Relaxed structures: P63/mmc WSe2(0001) on Fm-3m Li2Se(111)

7 cells of WSe2(0001) on 4 of Li2Se(111), with [1-540] along [10-1]; the film is strained by −3.5% and −3.5% in the plane and +2.3% along its normal. The learned potential PET-MAD placed the film on the substrate, for up to three pairs of terminations. DFT then relaxed up to 6 Å on each side of the interface, with the rest of the substrate held and the rest of the film rigid, and the same atoms of each slab alone.

The interface (48 Li, 80 Se and 28 W atoms), relaxed in r2SCAN+rVV10:
156
Lattice="8.4201 0 0 -4.2101 7.292 0 0 0 60.48" pbc="T T F"
Li 0.002 0.001 7.735
Li 4.212 0.001 7.735
Li -2.103 3.648 7.735
Li 2.107 3.648 7.735
Se 2.106 1.215 8.409
Se 6.316 1.215 8.409
Se 0.001 4.861 8.409
Se 4.211 4.861 8.409
Li 0.004 2.435 9.306
Li 4.214 2.435 9.306
Li -2.101 6.081 9.306
Li 2.109 6.081 9.306
Li 2.104 1.214 10.997
Li 6.314 1.214 10.997
Li -0.001 4.86 10.997
Li 4.209 4.86 10.997
Se -0.003 2.43 11.869
Se 4.207 2.43 11.869
Se -2.108 6.076 11.869
Se 2.102 6.076 11.869
Li 0 0 12.71
Li 4.21 0 12.71
Li -2.105 3.646 12.71
Li 2.105 3.646 12.71
Li 0 2.431 14.429
Li 4.21 2.431 14.429
Li -2.105 6.077 14.429
Li 2.105 6.077 14.429
Se 0 0 15.288
Se 4.21 0 15.288
Se -2.105 3.646 15.288
Se 2.105 3.646 15.288
Li 2.105 1.215 16.148
Li 6.315 1.215 16.148
Li 0 4.861 16.148
Li 4.21 4.861 16.148
Li 0 0 17.866
Li 4.21 0 17.866
Li -2.105 3.646 17.866
Li 2.105 3.646 17.866
Se 2.105 1.215 18.726
Se 6.315 1.215 18.726
Se 0 4.861 18.726
Se 4.21 4.861 18.726
Li 0 2.431 19.585
Li 4.21 2.431 19.585
Li -2.105 6.077 19.585
Li 2.105 6.077 19.585
Li 2.105 1.215 21.304
Li 6.315 1.215 21.304
Li 0 4.861 21.304
Li 4.21 4.861 21.304
Se -0.001 2.43 22.153
Se 4.21 2.432 22.153
Se -2.106 6.077 22.155
Se 2.103 6.078 22.153
Li 4.207 0.003 23.024
Li 8.417 0 23.024
Li -2.106 3.647 23.024
Li 2.103 3.647 23.017
Li -0.001 2.43 24.719
Li 4.207 2.433 24.718
Li -2.108 6.078 24.719
Li 2.101 6.077 24.718
Se 4.204 0.008 25.611
Se -2.102 3.646 25.611
Se 2.102 3.647 25.596
Se 4.202 7.287 25.61
Li 2.088 1.207 26.336
Li 6.311 1.216 26.33
Li -0.007 4.879 26.334
Li 4.221 4.858 26.336
Se 1.497 0.564 29.169
Se 4.498 1.608 29.169
Se -0.906 2.635 29.17
Se 2.092 3.683 29.189
Se 5.091 4.725 29.169
Se -0.31 5.756 29.169
Se 2.685 6.802 29.169
W 3.299 0.21 30.874
W 6.301 1.252 30.88
W 0.891 2.294 30.889
W 3.893 3.337 30.889
W -1.52 4.372 30.874
W 1.489 5.416 30.889
W 4.494 6.465 30.873
Se 1.496 0.553 32.587
Se 4.499 1.596 32.591
Se -0.918 2.641 32.591
Se 2.093 3.682 32.603
Se 5.1 4.73 32.587
Se -0.319 5.763 32.587
Se 2.696 6.809 32.591
Se 3.29 0.214 35.866
Se 6.297 1.256 35.866
Se 0.885 2.298 35.866
Se 3.892 3.339 35.866
Se -1.521 4.381 35.866
Se 1.486 5.423 35.866
Se 4.493 6.465 35.866
W 1.485 0.562 37.575
W 4.492 1.604 37.575
W -0.92 2.646 37.575
W 2.087 3.687 37.575
W 5.094 4.729 37.575
W -0.319 5.771 37.575
W 2.688 6.812 37.575
Se 3.291 0.215 39.285
Se 6.298 1.257 39.285
Se 0.885 2.299 39.285
Se 3.892 3.34 39.285
Se -1.521 4.382 39.285
Se 1.486 5.424 39.285
Se 4.493 6.465 39.285
Se 1.484 0.561 42.557
Se 4.491 1.603 42.557
Se -0.922 2.645 42.557
Se 2.085 3.686 42.557
Se 5.093 4.728 42.557
Se -0.32 5.77 42.557
Se 2.687 6.811 42.557
W 3.289 0.214 44.267
W 6.296 1.256 44.267
W 0.883 2.298 44.267
W 3.89 3.339 44.267
W -1.523 4.381 44.267
W 1.484 5.423 44.267
W 4.492 6.464 44.267
Se 1.485 0.561 45.976
Se 4.492 1.603 45.976
Se -0.921 2.644 45.976
Se 2.087 3.686 45.976
Se 5.094 4.728 45.976
Se -0.319 5.769 45.976
Se 2.688 6.811 45.976
Se 3.295 0.202 49.322
Se 6.302 1.244 49.322
Se 0.889 2.286 49.322
Se 3.897 3.327 49.322
Se -1.516 4.369 49.322
Se 1.491 5.411 49.322
Se 4.498 6.452 49.322
W 1.49 0.551 51.029
W 4.498 1.593 51.029
W -0.915 2.635 51.029
W 2.092 3.677 51.029
W 5.099 4.718 51.029
W -0.314 5.76 51.029
W 2.693 6.802 51.029
Se 3.299 0.204 52.742
Se 6.306 1.246 52.742
Se 0.893 2.287 52.742
Se 3.9 3.329 52.742
Se -1.513 4.371 52.742
Se 1.494 5.412 52.742
Se 4.501 6.454 52.742

The strained slab of P63/mmc WSe2(0001) alone (56 Se and 28 W atoms), relaxed in r2SCAN+rVV10:
84
Lattice="8.4201 0 0 -4.2101 7.292 0 0 0 38.4" pbc="T T F"
Se 1.488 0.56 7.4
Se 4.495 1.601 7.4
Se -0.918 2.643 7.4
Se 2.089 3.685 7.4
Se 5.097 4.726 7.4
Se -0.316 5.768 7.4
Se 2.691 6.81 7.4
W 3.291 0.212 9.108
W 6.298 1.254 9.108
W 0.885 2.296 9.108
W 3.892 3.338 9.108
W -1.521 4.379 9.108
W 1.487 5.421 9.108
W 4.494 6.463 9.108
Se 1.488 0.56 10.818
Se 4.495 1.601 10.818
Se -0.917 2.643 10.818
Se 2.089 3.685 10.818
Se 5.096 4.726 10.818
Se -0.316 5.768 10.818
Se 2.691 6.81 10.818
Se 3.286 0.212 14.143
Se 6.293 1.254 14.143
Se 0.88 2.295 14.143
Se 3.888 3.337 14.143
Se -1.525 4.379 14.143
Se 1.482 5.421 14.143
Se 4.489 6.462 14.143
W 1.481 0.56 15.853
W 4.488 1.602 15.853
W -0.925 2.643 15.853
W 2.083 3.685 15.853
W 5.09 4.727 15.853
W -0.323 5.769 15.853
W 2.684 6.81 15.853
Se 3.286 0.213 17.562
Se 6.294 1.255 17.562
Se 0.881 2.296 17.562
Se 3.888 3.338 17.562
Se -1.525 4.38 17.562
Se 1.482 5.422 17.562
Se 4.489 6.463 17.562
Se 1.48 0.559 20.835
Se 4.487 1.601 20.835
Se -0.926 2.642 20.835
Se 2.081 3.684 20.835
Se 5.088 4.726 20.835
Se -0.325 5.768 20.835
Se 2.683 6.809 20.835
W 3.285 0.212 22.544
W 6.292 1.254 22.544
W 0.879 2.295 22.544
W 3.886 3.337 22.544
W -1.527 4.379 22.544
W 1.48 5.421 22.544
W 4.488 6.462 22.544
Se 1.481 0.559 24.254
Se 4.488 1.6 24.254
Se -0.925 2.642 24.254
Se 2.082 3.684 24.254
Se 5.09 4.726 24.254
Se -0.323 5.767 24.254
Se 2.684 6.809 24.254
Se 3.291 0.2 27.6
Se 6.298 1.242 27.6
Se 0.885 2.283 27.6
Se 3.892 3.325 27.6
Se -1.52 4.367 27.6
Se 1.487 5.408 27.6
Se 4.494 6.45 27.6
W 1.486 0.549 29.307
W 4.494 1.591 29.307
W -0.919 2.633 29.307
W 2.088 3.674 29.307
W 5.095 4.716 29.307
W -0.318 5.758 29.307
W 2.689 6.8 29.307
Se 3.295 0.202 31.019
Se 6.302 1.243 31.019
Se 0.889 2.285 31.019
Se 3.896 3.327 31.019
Se -1.517 4.369 31.019
Se 1.49 5.41 31.019
Se 4.497 6.452 31.019
